Relaxed structures: P-6m2 InSe(0001) on P63/mmc BaAgP(0001)

8 cells of InSe(0001) on 6 of BaAgP(0001), with [1-210] along [1-100]; the film is strained by −3.5% and −3.5% in the plane and +2.4% along its normal. The learned potential PET-MAD placed the film on the substrate, for up to three pairs of terminations. DFT then relaxed up to 6 Å on each side of the interface, with the rest of the substrate held and the rest of the film rigid, and the same atoms of each slab alone.

The interface (30 Ag, 30 Ba, 64 In, 30 P and 64 Se atoms), relaxed in r2SCAN+rVV10:
218
Lattice="0 7.7661 0 -13.4512 0 0 0 0 69.12" pbc="T T F"
Ba -8.97 0.079 6.705
Ba -4.486 0.079 6.705
Ba -0.002 0.079 6.705
Ag -8.97 5.013 8.349
Ag -4.486 5.013 8.349
Ag -0.002 5.013 8.349
P -11.21 6.474 8.399
P -6.726 6.474 8.399
P -2.243 6.474 8.399
Ag -11.209 1.42 8.607
Ag -6.725 1.42 8.607
Ag -2.241 1.42 8.607
P -8.968 2.541 8.748
P -4.484 2.541 8.748
P -0.001 2.541 8.748
Ba -11.211 3.928 10.74
Ba -6.728 3.928 10.74
Ba -2.244 3.928 10.74
Ba -8.97 7.725 10.768
Ba -4.487 7.725 10.768
Ba -0.003 7.725 10.768
P -11.209 1.294 12.973
P -6.726 1.294 12.973
P -2.242 1.294 12.973
Ag -8.967 2.589 12.973
Ag -4.484 2.589 12.973
Ag 0 2.589 12.973
P -8.967 5.177 12.973
P -4.484 5.177 12.973
P 0 5.177 12.973
Ag -11.209 6.472 12.973
Ag -6.726 6.472 12.973
Ag -2.242 6.472 12.973
Ba -8.967 0 15.189
Ba -4.484 0 15.189
Ba 0 0 15.189
Ba -11.209 3.883 15.189
Ba -6.726 3.883 15.189
Ba -2.242 3.883 15.189
Ag -11.209 1.294 17.405
Ag -6.726 1.294 17.405
Ag -2.242 1.294 17.405
P -8.967 2.589 17.405
P -4.484 2.589 17.405
P 0 2.589 17.405
Ag -8.967 5.177 17.405
Ag -4.484 5.177 17.405
Ag 0 5.177 17.405
P -11.209 6.472 17.405
P -6.726 6.472 17.405
P -2.242 6.472 17.405
Ba -8.967 0 19.622
Ba -4.484 0 19.622
Ba 0 0 19.622
Ba -11.209 3.883 19.622
Ba -6.726 3.883 19.622
Ba -2.242 3.883 19.622
P -11.209 1.294 21.838
P -6.726 1.294 21.838
P -2.242 1.294 21.838
Ag -8.967 2.589 21.838
Ag -4.484 2.589 21.838
Ag 0 2.589 21.838
P -8.967 5.177 21.838
P -4.484 5.177 21.838
P 0 5.177 21.838
Ag -11.209 6.472 21.838
Ag -6.726 6.472 21.838
Ag -2.242 6.472 21.838
Ba -8.966 0.048 24.127
Ba -13.439 0.053 24.118
Ba -4.488 0.055 24.11
Ba -11.202 3.843 24.083
Ba -6.732 3.844 24.077
Ba -2.236 3.843 24.059
P -2.235 6.442 26.049
P -11.196 6.438 26.109
P -6.732 6.441 26.11
Ag -13.429 5.276 26.249
Ag -4.496 5.284 26.223
P -4.489 2.608 26.333
Ag -8.961 5.265 26.276
P -13.437 2.612 26.366
P -8.959 2.609 26.384
Ag -11.2 1.158 26.485
Ag -6.722 1.16 26.477
Ag -2.236 1.156 26.454
Ba -2.26 3.976 28.135
Ba -11.183 3.936 28.277
Ba -6.704 3.94 28.264
Se -5.405 1.93 30.942
Se -8.752 7.737 30.872
Se -2.047 7.724 30.891
Se -12.122 1.903 30.987
Se -8.784 3.863 31.04
Se -12.136 5.82 31.015
Se -5.385 5.783 30.966
Se -2.007 3.832 31.328
In -6.569 7.744 32.327
In -9.866 1.829 32.368
In -3.224 1.766 32.411
In -6.486 3.849 32.403
In -9.861 5.888 32.377
In -3.192 5.907 32.421
In -13.328 7.758 32.362
In -13.092 3.848 32.462
In -9.89 1.922 35.143
In -9.89 5.811 35.148
In -6.536 7.75 35.124
In -13.257 7.75 35.146
In -3.176 1.917 35.165
In -13.246 3.866 35.191
In -6.533 3.866 35.163
In -3.175 5.815 35.17
Se -12.134 1.924 36.497
Se -5.408 1.924 36.497
Se -8.771 3.866 36.497
Se -2.045 3.866 36.497
Se -12.134 5.808 36.497
Se -5.408 5.808 36.497
Se -8.771 7.749 36.497
Se -2.045 7.749 36.497
Se -9.891 1.932 39.673
Se -3.165 1.932 39.673
Se -13.254 3.874 39.673
Se -6.528 3.874 39.673
Se -9.891 5.816 39.673
Se -3.165 5.816 39.673
Se -13.254 7.757 39.673
Se -6.528 7.757 39.673
In -7.649 1.932 41.018
In -0.923 1.932 41.018
In -11.012 3.873 41.018
In -4.286 3.873 41.018
In -7.649 5.815 41.018
In -0.923 5.815 41.018
In -11.012 7.756 41.018
In -4.286 7.756 41.018
In -7.652 1.926 43.798
In -0.926 1.926 43.798
In -11.015 3.868 43.798
In -4.289 3.868 43.798
In -7.652 5.809 43.798
In -0.926 5.809 43.798
In -11.015 7.751 43.798
In -4.289 7.751 43.798
Se -9.894 1.927 45.144
Se -3.168 1.927 45.144
Se -13.256 3.868 45.144
Se -6.531 3.868 45.144
Se -9.894 5.81 45.144
Se -3.168 5.81 45.144
Se -13.256 7.751 45.144
Se -6.531 7.751 45.144
Se -12.135 1.926 48.323
Se -5.409 1.926 48.323
Se -8.772 3.867 48.323
Se -2.046 3.867 48.323
Se -12.135 5.809 48.323
Se -5.409 5.809 48.323
Se -8.772 7.75 48.323
Se -2.046 7.75 48.323
In -9.892 1.925 49.666
In -3.167 1.925 49.666
In -13.255 3.867 49.666
In -6.53 3.867 49.666
In -9.892 5.808 49.666
In -3.167 5.808 49.666
In -13.255 7.75 49.666
In -6.53 7.75 49.666
In -9.892 1.924 52.445
In -3.167 1.924 52.445
In -13.255 3.865 52.445
In -6.53 3.865 52.445
In -9.892 5.807 52.445
In -3.167 5.807 52.445
In -13.255 7.748 52.445
In -6.53 7.748 52.445
Se -12.134 1.924 53.79
Se -5.408 1.924 53.79
Se -8.771 3.866 53.79
Se -2.045 3.866 53.79
Se -12.134 5.808 53.79
Se -5.408 5.808 53.79
Se -8.771 7.749 53.79
Se -2.045 7.749 53.79
Se -9.891 1.932 56.967
Se -3.165 1.932 56.967
Se -13.254 3.874 56.967
Se -6.528 3.874 56.967
Se -9.891 5.816 56.967
Se -3.165 5.816 56.967
Se -13.254 7.757 56.967
Se -6.528 7.757 56.967
In -7.649 1.932 58.312
In -0.923 1.932 58.312
In -11.012 3.873 58.312
In -4.286 3.873 58.312
In -7.649 5.815 58.312
In -0.923 5.815 58.312
In -11.012 7.756 58.312
In -4.286 7.756 58.312
In -7.638 1.928 61.089
In -0.912 1.928 61.089
In -11.001 3.869 61.089
In -4.275 3.869 61.089
In -7.638 5.811 61.089
In -0.912 5.811 61.089
In -11.001 7.752 61.089
In -4.275 7.752 61.089
Se -9.879 1.926 62.433
Se -3.153 1.926 62.433
Se -13.241 3.868 62.433
Se -6.516 3.868 62.433
Se -9.879 5.809 62.433
Se -3.153 5.809 62.433
Se -13.241 7.751 62.433
Se -6.516 7.751 62.433

The strained slab of P-6m2 InSe(0001) alone (64 In and 64 Se atoms), relaxed in r2SCAN+rVV10:
128
Lattice="0 7.7661 0 -13.4512 0 0 0 0 44.8" pbc="T T F"
Se -12.114 1.923 6.699
Se -5.388 1.923 6.699
Se -8.751 3.864 6.699
Se -2.025 3.864 6.699
Se -12.114 5.806 6.699
Se -5.388 5.806 6.699
Se -8.751 7.747 6.699
Se -2.025 7.747 6.699
In -9.873 1.922 8.045
In -3.147 1.922 8.045
In -13.236 3.864 8.045
In -6.51 3.864 8.045
In -9.873 5.805 8.045
In -3.147 5.805 8.045
In -13.236 7.747 8.045
In -6.51 7.747 8.045
In -9.882 1.927 10.824
In -3.156 1.927 10.824
In -13.244 3.868 10.824
In -6.519 3.868 10.824
In -9.882 5.81 10.824
In -3.156 5.81 10.824
In -13.244 7.751 10.824
In -6.519 7.751 10.824
Se -12.124 1.927 12.164
Se -5.399 1.927 12.164
Se -8.761 3.869 12.164
Se -2.036 3.869 12.164
Se -12.124 5.811 12.164
Se -5.399 5.811 12.164
Se -8.761 7.752 12.164
Se -2.036 7.752 12.164
Se -9.881 1.935 15.341
Se -3.156 1.935 15.341
Se -13.244 3.877 15.341
Se -6.519 3.877 15.341
Se -9.881 5.819 15.341
Se -3.156 5.819 15.341
Se -13.244 7.76 15.341
Se -6.519 7.76 15.341
In -7.64 1.935 16.685
In -0.914 1.935 16.685
In -11.002 3.877 16.685
In -4.277 3.877 16.685
In -7.64 5.818 16.685
In -0.914 5.818 16.685
In -11.002 7.76 16.685
In -4.277 7.76 16.685
In -7.643 1.929 19.466
In -0.917 1.929 19.466
In -11.005 3.871 19.466
In -4.28 3.871 19.466
In -7.643 5.812 19.466
In -0.917 5.812 19.466
In -11.005 7.754 19.466
In -4.28 7.754 19.466
Se -9.884 1.93 20.812
Se -3.159 1.93 20.812
Se -13.247 3.871 20.812
Se -6.521 3.871 20.812
Se -9.884 5.813 20.812
Se -3.159 5.813 20.812
Se -13.247 7.754 20.812
Se -6.521 7.754 20.812
Se -12.125 1.929 23.991
Se -5.399 1.929 23.991
Se -8.762 3.87 23.991
Se -2.037 3.87 23.991
Se -12.125 5.812 23.991
Se -5.399 5.812 23.991
Se -8.762 7.753 23.991
Se -2.037 7.753 23.991
In -9.883 1.929 25.333
In -3.157 1.929 25.333
In -13.246 3.87 25.333
In -6.52 3.87 25.333
In -9.883 5.812 25.333
In -3.157 5.812 25.333
In -13.246 7.753 25.333
In -6.52 7.753 25.333
In -9.883 1.927 28.113
In -3.157 1.927 28.113
In -13.246 3.868 28.113
In -6.52 3.868 28.113
In -9.883 5.81 28.113
In -3.157 5.81 28.113
In -13.246 7.751 28.113
In -6.52 7.751 28.113
Se -12.124 1.927 29.458
Se -5.399 1.927 29.458
Se -8.761 3.869 29.458
Se -2.036 3.869 29.458
Se -12.124 5.811 29.458
Se -5.399 5.811 29.458
Se -8.761 7.752 29.458
Se -2.036 7.752 29.458
Se -9.881 1.935 32.634
Se -3.156 1.935 32.634
Se -13.244 3.877 32.634
Se -6.519 3.877 32.634
Se -9.881 5.819 32.634
Se -3.156 5.819 32.634
Se -13.244 7.76 32.634
Se -6.519 7.76 32.634
In -7.64 1.935 33.979
In -0.914 1.935 33.979
In -11.002 3.877 33.979
In -4.277 3.877 33.979
In -7.64 5.818 33.979
In -0.914 5.818 33.979
In -11.002 7.76 33.979
In -4.277 7.76 33.979
In -7.628 1.931 36.756
In -0.903 1.931 36.756
In -10.991 3.872 36.756
In -4.265 3.872 36.756
In -7.628 5.814 36.756
In -0.903 5.814 36.756
In -10.991 7.755 36.756
In -4.265 7.755 36.756
Se -9.869 1.929 38.101
Se -3.143 1.929 38.101
Se -13.232 3.871 38.101
Se -6.506 3.871 38.101
Se -9.869 5.812 38.101
Se -3.143 5.812 38.101
Se -13.232 7.754 38.101
Se -6.506 7.754 38.101
